Relaxed structures: BaFeS2O8

One point defect at a time was put into BaFeS2O8: O vacancy (4-fold site); S vacancy; Cu interstitial. The perfect cell has 36 atoms. Its lattice was held, and the atoms relaxed.

A neutral O vacancy (4-fold site) in BaFeS2O8 (P-3), 36-atom cell, spin-polarized, relaxed in r2SCAN:
{"group": "R3", "cell": {"a": 8.764, "c": 22.303}, "sites": [["Ba", "9b", 0.0131, 0.6795, 0.6658], ["Fe", "9b", 0.0071, 0.6687, 0.8339], ["O", "3a", 0, 0, 0.6457], ["O", "3a", 0, 0, 0.9808], ["O", "9b", 0.0095, 0.3236, 0.3532], ["O", "9b", 0.0496, 0.8689, 0.226], ["O", "9b", 0.0607, 0.8782, 0.5588], ["O", "9b", 0.0618, 0.8798, 0.8937], ["O", "9b", 0.1749, 0.3866, 0.7707], ["O", "9b", 0.1841, 0.3955, 0.1075], ["O", "9b", 0.1846, 0.3879, 0.4425], ["S", "3a", 0, 0, 0.2512], ["S", "3a", 0, 0, 0.5787], ["S", "3a", 0, 0, 0.9137], ["S", "9b", 0.0042, 0.3284, 0.42]]}

A neutral S vacancy in BaFeS2O8 (P-3), 36-atom cell, spin-polarized, relaxed in r2SCAN (doubtful):
{"group": "R3", "cell": {"a": 8.764, "c": 22.303}, "sites": [["Ba", "9b", 0.0351, 0.6712, 0.9956], ["Fe", "9b", 0.0019, 0.6538, 0.8372], ["O", "3a", 0, 0, 0.3266], ["O", "3a", 0, 0, 0.6384], ["O", "3a", 0, 0, 0.9756], ["O", "9b", 0.0032, 0.3445, 0.3589], ["O", "9b", 0.0506, 0.8711, 0.8886], ["O", "9b", 0.0584, 0.8422, 0.2185], ["O", "9b", 0.0776, 0.8938, 0.5504], ["O", "9b", 0.1788, 0.3841, 0.1097], ["O", "9b", 0.1799, 0.3821, 0.7809], ["O", "9b", 0.1816, 0.384, 0.4454], ["S", "3a", 0, 0, 0.5727], ["S", "3a", 0, 0, 0.9096], ["S", "9b", 0.0025, 0.3297, 0.7582]]}

A neutral S vacancy in BaFeS2O8 (P-3), 36-atom cell, spin-polarized, relaxed in PBEsol:
{"group": "R3", "cell": {"a": 8.764, "c": 22.163}, "sites": [["Ba", "9b", 0.0064, 0.7259, 0.0054], ["Fe", "9b", 0.0064, 0.6599, 0.4972], ["O", "3a", 0, 0, 0.0103], ["O", "3a", 0, 0, 0.3563], ["O", "3a", 0, 0, 0.6947], ["O", "9b", 0.0115, 0.336, 0.3071], ["O", "9b", 0.0499, 0.5121, 0.8828], ["O", "9b", 0.0502, 0.5165, 0.2205], ["O", "9b", 0.0539, 0.5159, 0.5564], ["O", "9b", 0.1705, 0.7293, 0.7849], ["O", "9b", 0.1806, 0.1313, 0.4443], ["O", "9b", 0.1849, 0.1035, 0.7839], ["S", "3a", 0, 0, 0.4226], ["S", "3a", 0, 0, 0.7606], ["S", "9b", 0.0055, 0.3361, 0.2405]]}

A neutral Cu interstitial in BaFeS2O8 (P-3), 36-atom cell, spin-polarized, relaxed in r2SCAN:
{"group": "R3", "cell": {"a": 8.764, "c": 22.303}, "sites": [["Ba", "9b", 0.0006, 0.3309, 0.6678], ["Cu", "3a", 0, 0, 0.221], ["Fe", "9b", 0.0003, 0.3378, 0.1647], ["O", "3a", 0, 0, 0.016], ["O", "3a", 0, 0, 0.3519], ["O", "3a", 0, 0, 0.6856], ["O", "9b", 0.004, 0.6677, 0.9802], ["O", "9b", 0.0616, 0.5486, 0.2267], ["O", "9b", 0.0661, 0.5445, 0.5604], ["O", "9b", 0.0698, 0.5545, 0.8913], ["O", "9b", 0.1812, 0.0573, 0.1034], ["O", "9b", 0.1822, 0.062, 0.7728], ["O", "9b", 0.1826, 0.0634, 0.4392], ["S", "3a", 0, 0, 0.0825], ["S", "3a", 0, 0, 0.4189], ["S", "3a", 0, 0, 0.7524], ["S", "9b", 0.0021, 0.6731, 0.9139]]}

A neutral Cu interstitial in BaFeS2O8 (P-3), 36-atom cell, spin-polarized, relaxed in PBEsol:
{"group": "R3", "cell": {"a": 8.764, "c": 22.163}, "sites": [["Ba", "9b", 0.0033, 0.3359, 0.6654], ["Cu", "3a", 0, 0, 0.444], ["Fe", "9b", 0.0037, 0.3337, 0.835], ["O", "3a", 0, 0, 0.3166], ["O", "3a", 0, 0, 0.6512], ["O", "3a", 0, 0, 0.9821], ["O", "9b", 0.0006, 0.6692, 0.3521], ["O", "9b", 0.0523, 0.1813, 0.563], ["O", "9b", 0.0573, 0.1825, 0.2283], ["O", "9b", 0.0574, 0.1825, 0.8941], ["O", "9b", 0.1787, 0.7859, 0.7741], ["O", "9b", 0.1843, 0.7794, 0.1083], ["O", "9b", 0.1905, 0.7925, 0.4391], ["S", "3a", 0, 0, 0.2488], ["S", "3a", 0, 0, 0.5839], ["S", "3a", 0, 0, 0.9146], ["S", "9b", 0.0075, 0.67, 0.4192]]}
